Relaxed structures: SrInSnH

In SrInSnH, every Sn atom was replaced by Si or Ge. Each began in the structure of SrInSnH, and the atoms and the lattice relaxed within its symmetry.

SrInSnH (P3m1), relaxed in PBEsol (Quantum ESPRESSO):
{"group": "P3m1", "cell": {"a": 4.632, "c": 5.066}, "sites": [["H", "1b", "1/3", "2/3", 0.0472], ["In", "1b", "1/3", "2/3", 0.4264], ["Sn", "1c", "2/3", "1/3", 0.5874], ["Sr", "1a", 0, 0, 0.0034]]}

SrInSnH (P3m1), relaxed in LDA (SIESTA):
{"group": "P3m1", "cell": {"a": 4.599, "c": 5.029}, "sites": [["H", "1b", "1/3", "2/3", 0.0436], ["In", "1b", "1/3", "2/3", 0.4244], ["Sn", "1c", "2/3", "1/3", 0.5909], ["Sr", "1a", 0, 0, 0.0055]]}

SrInSiH (P3m1), relaxed in PBEsol (Quantum ESPRESSO):
{"group": "P3m1", "cell": {"a": 4.365, "c": 4.954}, "sites": [["H", "1b", "1/3", "2/3", 0.0556], ["In", "1b", "1/3", "2/3", 0.4497], ["Si", "1c", "2/3", "1/3", 0.5733], ["Sr", "1a", 0, 0, 0.9858]]}

SrInSiH (P3m1), relaxed in r2SCAN (VASP):
{"group": "P3m1", "cell": {"a": 4.393, "c": 5.137}, "sites": [["H", "1b", "1/3", "2/3", 0.0678], ["In", "1b", "1/3", "2/3", 0.4478], ["Si", "1c", "2/3", "1/3", 0.5677], ["Sr", "1a", 0, 0, 0.9812]]}

SrInSiH (P3m1), relaxed in LDA (SIESTA):
{"group": "P3m1", "cell": {"a": 4.341, "c": 4.927}, "sites": [["H", "1b", "1/3", "2/3", 0.0534], ["In", "1b", "1/3", "2/3", 0.4468], ["Si", "1c", "2/3", "1/3", 0.5781], ["Sr", "1a", 0, 0, 0.9861]]}

SrInGeH (P3m1), relaxed in PBEsol (Quantum ESPRESSO):
{"group": "P3m1", "cell": {"a": 4.41, "c": 4.978}, "sites": [["Ge", "1c", "2/3", "1/3", 0.5853], ["H", "1b", "1/3", "2/3", 0.0535], ["In", "1b", "1/3", "2/3", 0.4427], ["Sr", "1a", 0, 0, 0.9829]]}

SrInGeH (P3m1), relaxed in LDA (SIESTA):
{"group": "P3m1", "cell": {"a": 4.383, "c": 4.942}, "sites": [["Ge", "1c", "2/3", "1/3", 0.5893], ["H", "1b", "1/3", "2/3", 0.0512], ["In", "1b", "1/3", "2/3", 0.4407], ["Sr", "1a", 0, 0, 0.9832]]}

SrInGeH (P3m1), held on the lattice of SrInSnH, relaxed in HSE06 (VASP):
{"group": "P3m1", "cell": {"a": 4.669, "c": 5.252}, "sites": [["Ge", "1c", "2/3", "1/3", 0.5781], ["H", "1b", "1/3", "2/3", 0.0726], ["In", "1b", "1/3", "2/3", 0.4422], ["Sr", "1a", 0, 0, 0.9715]]}

SrInGeH (P3m1), held on the lattice of SrInSnH, relaxed in PBEsol (Quantum ESPRESSO):
{"group": "P3m1", "cell": {"a": 4.632, "c": 5.067}, "sites": [["Ge", "1c", "2/3", "1/3", 0.5846], ["H", "1b", "1/3", "2/3", 0.06], ["In", "1b", "1/3", "2/3", 0.4437], ["Sr", "1a", 0, 0, 0.9762]]}

SrInGeH (P3m1), held on the lattice of SrInSnH, relaxed in r2SCAN (VASP):
{"group": "P3m1", "cell": {"a": 4.669, "c": 5.255}, "sites": [["Ge", "1c", "2/3", "1/3", 0.5791], ["H", "1b", "1/3", "2/3", 0.0731], ["In", "1b", "1/3", "2/3", 0.4424], ["Sr", "1a", 0, 0, 0.9698]]}

SrInGeH (P3m1), held on the lattice of SrInSnH, relaxed in LDA (SIESTA):
{"group": "P3m1", "cell": {"a": 4.599, "c": 5.03}, "sites": [["Ge", "1c", "2/3", "1/3", 0.588], ["H", "1b", "1/3", "2/3", 0.0566], ["In", "1b", "1/3", "2/3", 0.4421], ["Sr", "1a", 0, 0, 0.9777]]}
